Relaxed structures from a DFT study of one Ti atom on free-standing monolayer 1H-MoS2 with two S vacancies, one in each face and as close as they can be, at 2% biaxial tension

They can include metastable forms and reference structures, such as a clean host or a free molecule. Learned potentials proposed many of the starting structures, and made any amorphous part.

A slab (Mo27S52Ti, net moment 2 μB), relaxed in r2SCAN+rVV10:
80
Lattice="14.5613 8.407 0 -14.5613 8.407 0 0 0 17" pbc="T T F"
S -1.578 2.796 6.859
S 1.576 2.797 6.858
S -6.467 5.6 6.92
S -3.232 5.595 6.915
S -0.001 5.608 6.912
S 3.23 5.595 6.915
S 6.465 5.6 6.92
S -11.349 8.369 6.859
S -8.098 8.402 6.915
S -4.855 8.403 6.926
S -1.621 8.409 6.92
S 1.619 8.409 6.92
S 4.853 8.403 6.926
S 8.097 8.402 6.915
S 11.347 8.369 6.859
S -9.717 11.201 6.907
S -6.476 11.201 6.92
S -3.234 11.213 6.915
S -0.001 11.215 6.907
S 3.232 11.213 6.915
S 6.475 11.201 6.92
S 9.715 11.201 6.907
S -4.861 14.004 6.912
S -1.638 14.044 6.859
S 1.636 14.044 6.859
S 4.859 14.004 6.912
Mo -12.995 9.308 8.341
Mo 12.993 9.308 8.341
Mo -0.001 15 8.341
Mo -3.218 3.709 8.433
Mo -0.001 3.707 8.421
Mo 3.216 3.709 8.433
Mo -9.738 9.333 8.433
Mo 9.737 9.333 8.433
Mo -1.608 12.167 8.433
Mo 1.606 12.167 8.433
Mo -3.214 14.955 8.421
Mo 3.213 14.955 8.421
Mo -8.094 6.535 8.451
Mo -4.848 6.528 8.458
Mo -1.618 6.532 8.451
Mo 1.616 6.532 8.451
Mo 4.846 6.528 8.458
Mo 8.092 6.535 8.451
Mo -6.482 9.335 8.458
Mo -3.235 9.346 8.458
Mo -0.001 9.347 8.452
Mo 3.233 9.346 8.458
Mo 6.48 9.335 8.458
Mo -8.099 12.134 8.452
Mo -4.853 12.142 8.451
Mo 4.851 12.142 8.451
Mo 8.097 12.134 8.452
S -1.565 2.688 9.954
S 1.563 2.688 9.954
S -6.471 5.597 9.99
S -3.224 5.574 9.983
S -0.001 5.577 9.972
S 3.222 5.574 9.983
S 6.47 5.597 9.99
S -11.45 8.412 9.954
S -8.12 8.405 9.983
S -4.855 8.403 9.991
S -1.616 8.406 9.989
S 1.615 8.406 9.989
S 4.853 8.403 9.991
S 8.118 8.405 9.983
S 11.448 8.412 9.954
S -9.731 11.192 9.972
S -6.476 11.206 9.99
S -3.221 11.23 9.983
S -0.001 11.231 9.972
S 3.219 11.23 9.983
S 6.475 11.206 9.99
S 9.729 11.192 9.972
S -4.834 14.02 9.972
S 4.832 14.02 9.972
S -1.55 14.109 9.954
S 1.548 14.109 9.954
Ti -0.001 16.81 10.142

A slab (Mo27S52Ti), relaxed in r2SCAN+rVV10:
80
Lattice="14.5613 8.407 0 -14.5613 8.407 0 0 0 17" pbc="T T F"
S -4.846 2.812 6.907
S -1.578 2.815 6.858
S 1.576 2.814 6.859
S 4.844 2.812 6.907
S -9.703 5.615 6.912
S -6.467 5.618 6.92
S -3.232 5.613 6.915
S -0.001 5.626 6.913
S 3.23 5.613 6.915
S 6.465 5.618 6.92
S 9.7 5.615 6.912
S -11.35 8.386 6.859
S -8.099 8.42 6.914
S -4.855 8.421 6.925
S -1.621 8.427 6.92
S 1.619 8.427 6.92
S 4.853 8.421 6.926
S 8.096 8.42 6.915
S 11.346 8.386 6.858
S -6.477 11.219 6.92
S -3.234 11.23 6.915
S -0.001 11.233 6.907
S 3.232 11.231 6.915
S 6.475 11.219 6.92
S -1.637 14.062 6.859
S 1.635 14.063 6.859
Mo -1.569 0.919 8.339
Mo 1.566 0.919 8.341
Mo -0.001 15.018 8.342
Mo -3.218 3.727 8.433
Mo -0.001 3.725 8.421
Mo 3.216 3.727 8.433
Mo -11.349 6.566 8.421
Mo 11.347 6.565 8.421
Mo -9.739 9.351 8.433
Mo 9.736 9.351 8.433
Mo -1.607 12.185 8.433
Mo 1.605 12.185 8.433
Mo -6.464 3.745 8.452
Mo 6.462 3.746 8.452
Mo -4.848 6.546 8.458
Mo 4.846 6.547 8.458
Mo -8.094 6.553 8.451
Mo -1.618 6.55 8.452
Mo 1.616 6.55 8.451
Mo 8.092 6.553 8.451
Mo -6.482 9.352 8.457
Mo -3.235 9.364 8.458
Mo -0.001 9.365 8.452
Mo 3.233 9.365 8.458
Mo 6.48 9.353 8.458
Mo -4.853 12.16 8.451
Mo 4.851 12.16 8.451
S -1.565 2.705 9.954
S 1.563 2.705 9.954
S -4.832 2.804 9.972
S 4.83 2.804 9.971
S -9.729 5.631 9.972
S -6.472 5.615 9.99
S -3.224 5.592 9.984
S -0.001 5.595 9.972
S 3.222 5.592 9.983
S 6.469 5.615 9.989
S 9.727 5.631 9.972
S -11.449 8.43 9.954
S -8.121 8.423 9.983
S -4.855 8.421 9.991
S -1.617 8.424 9.99
S 1.615 8.424 9.99
S 4.853 8.421 9.991
S 8.118 8.423 9.984
S 11.448 8.43 9.954
S -6.477 11.224 9.989
S -3.221 11.248 9.983
S -0.001 11.25 9.972
S 3.219 11.248 9.983
S 6.474 11.224 9.99
S -1.55 14.127 9.954
S 1.548 14.127 9.953
Ti -0.005 0.015 10.142

A slab (Mo27S52Ti), relaxed in r2SCAN+rVV10:
80
Lattice="14.5613 8.407 0 -14.5613 8.407 0 0 0 17" pbc="T T F"
S -10.974 8.26 6.595
S 4.972 13.935 6.823
S 1.52 14.234 6.808
S 4.819 2.848 6.914
S -6.409 5.593 6.931
S 6.458 5.609 6.91
S 9.683 5.597 6.912
S -7.994 8.409 6.89
S -4.824 8.389 6.942
S -1.624 8.413 6.932
S 1.604 8.416 6.909
S 4.847 8.428 6.89
S 8.09 8.407 6.905
S 11.319 8.378 6.877
S -6.473 11.206 6.925
S -3.247 11.216 6.921
S -0.029 11.248 6.886
S 6.515 11.204 6.904
S 3.221 11.251 6.865
S -1.655 14.043 6.883
S -1.559 2.743 7.036
S -4.8 2.812 6.961
S -3.205 5.556 6.986
S -0.001 5.58 6.988
S 3.202 5.577 6.965
S 1.517 2.441 7.448
Mo -13.141 8.403 7.587
Mo -11.213 6.488 8.281
Mo -8.06 6.526 8.426
Mo 8.073 6.543 8.444
Mo 11.303 6.54 8.447
Mo 4.851 6.573 8.443
Mo 6.472 9.346 8.436
Mo -9.656 9.366 8.356
Mo -0.002 9.384 8.438
Mo 3.227 9.384 8.415
Mo 4.871 12.146 8.411
Mo 1.589 12.217 8.376
Mo -0.17 15.022 8.428
Mo -6.448 3.731 8.471
Mo -3.199 3.693 8.539
Mo 6.461 3.743 8.455
Mo -4.826 6.528 8.495
Mo -1.615 6.566 8.5
Mo 1.61 6.575 8.486
Mo 12.892 9.199 8.454
Mo -6.446 9.337 8.464
Mo 9.699 9.331 8.455
Mo -3.233 9.358 8.47
Mo -4.865 12.147 8.457
Mo -1.634 12.174 8.45
Mo 3.258 3.762 8.563
Mo -0.023 3.822 8.651
S -11.631 8.487 9.529
Ti 0.728 1.263 9.577
S -9.709 5.611 9.939
S 0.023 11.276 9.949
S 3.197 11.276 9.926
S 1.586 14.122 9.863
S -6.471 5.603 10.003
S -3.215 5.594 10.047
S 6.459 5.622 9.981
S 9.681 5.608 9.985
S 3.276 5.697 10.017
S -8.118 8.405 9.953
S -4.84 8.413 10.017
S 8.074 8.406 9.985
S 11.316 8.376 10.003
S -1.605 8.465 10.005
S 1.626 8.479 9.978
S 4.839 8.452 9.965
S -9.689 11.175 10
S -6.477 11.215 9.993
S -3.239 11.234 9.997
S 6.463 11.209 9.976
S 9.705 11.182 10.023
S -1.663 14.059 10.037
S -1.535 2.601 10.125
S -0.021 5.737 10.084
S 1.669 3.227 10.405

A slab (Mo27S52Ti), relaxed in r2SCAN+rVV10:
80
Lattice="14.5613 8.407 0 -14.5613 8.407 0 0 0 17" pbc="T T F"
S 1.668 3.234 6.595
S -1.534 2.609 6.876
S -0.022 5.744 6.916
S -6.471 5.61 6.998
S -3.215 5.601 6.954
S 6.459 5.629 7.018
S 9.682 5.616 7.015
S 3.276 5.704 6.983
S -8.118 8.412 7.047
S -4.84 8.42 6.983
S 8.074 8.413 7.016
S 11.316 8.384 6.999
S -1.605 8.473 6.996
S 1.626 8.486 7.022
S 4.839 8.46 7.035
S -9.688 11.182 6.999
S -6.477 11.222 7.007
S -3.239 11.242 7.004
S 6.463 11.216 7.025
S 9.706 11.19 6.978
S -1.663 14.066 6.963
S -9.71 5.618 7.061
S 0.023 11.283 7.052
S 3.197 11.283 7.074
S 1.586 14.129 7.138
Ti 0.728 1.27 7.424
S -11.632 8.495 7.472
Mo -0.023 3.829 8.349
Mo 3.258 3.769 8.437
Mo -6.448 3.738 8.53
Mo -3.199 3.701 8.462
Mo 6.461 3.75 8.545
Mo -4.826 6.535 8.505
Mo -1.615 6.574 8.5
Mo 1.61 6.582 8.514
Mo 12.893 9.208 8.548
Mo -6.446 9.344 8.536
Mo 9.699 9.338 8.546
Mo -3.233 9.365 8.531
Mo -4.865 12.155 8.543
Mo -8.06 6.533 8.574
Mo 11.303 6.548 8.554
Mo 4.851 6.581 8.556
Mo 8.073 6.55 8.556
Mo -9.656 9.374 8.644
Mo -0.002 9.391 8.563
Mo 3.227 9.391 8.585
Mo 6.473 9.353 8.565
Mo -1.635 12.181 8.55
Mo 1.589 12.224 8.625
Mo 4.871 12.153 8.589
Mo -0.17 15.028 8.573
Mo -11.213 6.495 8.72
Mo -13.142 8.41 9.414
S 1.518 2.448 9.552
S -4.8 2.819 10.04
S -1.559 2.751 9.966
S -3.205 5.564 10.015
S -0.001 5.587 10.013
S 3.202 5.584 10.034
S 4.82 2.856 10.086
S -6.409 5.6 10.07
S 6.458 5.617 10.09
S 9.683 5.605 10.089
S -7.994 8.417 10.11
S -4.824 8.397 10.058
S -1.625 8.42 10.069
S 1.604 8.423 10.091
S 4.847 8.435 10.11
S 8.089 8.415 10.096
S 11.318 8.386 10.124
S -6.473 11.213 10.075
S -3.247 11.224 10.079
S 6.515 11.211 10.096
S -0.029 11.255 10.114
S 3.221 11.258 10.135
S -1.655 14.049 10.118
S -9.589 5.536 10.177
S 1.521 14.24 10.193
S -10.974 8.267 10.405
